Relaxed structures: Cmc21 Sr2Nb2O7(010) on F-43m ZnSe(110)

1 cell of Sr2Nb2O7(010) on 1 of ZnSe(110), with [100] along [1-10]; the film is strained by +0.8% and −1.2% in the plane and +0.3% along its normal. The learned potential PET-MAD placed the film on the substrate, for up to three pairs of terminations. DFT then relaxed up to 6 Å on each side of the interface, with the rest of the substrate held and the rest of the film rigid, and the same atoms of each slab alone.

The strained slab of Cmc21 Sr2Nb2O7(010) alone (8 Nb, 28 O and 8 Sr atoms), relaxed in r2SCAN+rVV10:
44
Lattice="3.9914 0 0 0 5.6447 0 0 0 38.4" pbc="T T F"
O 0.006 4.736 6.826
O 0.007 1.93 7.218
Sr 2.003 3.38 7.491
Nb 0.008 0.367 8.117
O 2.002 0.189 8.48
O 0.005 4.089 9.521
O 0.006 1.24 10.069
Nb 0.006 2.956 10.978
Sr 2.002 0.121 11.114
O 2.001 2.853 11.196
O 0.007 4.41 12.301
O 0.003 1.594 12.739
O 2 0.03 13.831
Sr 1.998 2.969 13.905
Nb 0.002 0.172 14.075
O 0.002 4.06 14.977
O 0.004 1.282 15.523
O 1.999 2.96 16.566
Nb 0.003 3.167 16.852
O 0.004 4.673 17.861
Sr 1.999 0.558 18.041
O 0.004 1.971 18.278
O 2 4.789 20.121
Sr 0.004 3.374 20.36
O 1.999 1.845 20.532
Nb 1.999 0.341 21.546
O 0.003 0.14 21.831
O 1.997 4.11 22.879
O 2 1.241 23.421
Nb 1.999 2.996 24.324
Sr 0.004 0.145 24.49
O 0.004 2.855 24.566
O 2.002 4.41 25.664
O 1.999 1.594 26.102
O 0.005 0.033 27.205
Sr 0.007 2.953 27.287
Nb 2.011 0.143 27.429
O 1.999 4.06 28.332
O 2 1.257 28.893
O 0.006 3.034 29.927
Nb 2.006 3.22 30.291
Sr 0.008 0.583 30.891
O 2.004 4.781 31.189
O 2.003 1.933 31.573
